Relaxed crystal structures

B24SbAs23 (P31m), relaxed in r2SCAN+rVV10:
{"group": "P31m", "cell": {"a": 11.683, "c": 5.588}, "sites": [["Sb", "1a", 0, 0, 0.3704], ["As", "3c", 0.5006, 0, 0.3741], ["As", "2b", "1/3", "2/3", 0.374], ["As", "6d", 0.168, 0.3373, 0.374], ["As", "3c", 0.1695, 0, 0.8714], ["As", "3c", 0.6668, 0, 0.8743], ["As", "6d", 0.1668, 0.5007, 0.8737], ["B", "1a", 0, 0, 0.9739], ["B", "3c", 0.5003, 0, 0], ["B", "2b", "1/3", "2/3", 0.0005], ["B", "6d", 0.167, 0.3343, 0.0005], ["B", "3c", 0.178, 0, 0.5028], ["B", "3c", 0.6671, 0, 0.5003], ["B", "6d", 0.1674, 0.5025, 0.4999]]}

BAs (R-3m), relaxed in r2SCAN+rVV10:
{"group": "R-3m", "cell": {"a": 3.389, "c": 16.62}, "sites": [["B", "6c", 0, 0, 0.0525], ["As", "6c", 0, 0, 0.427]]}
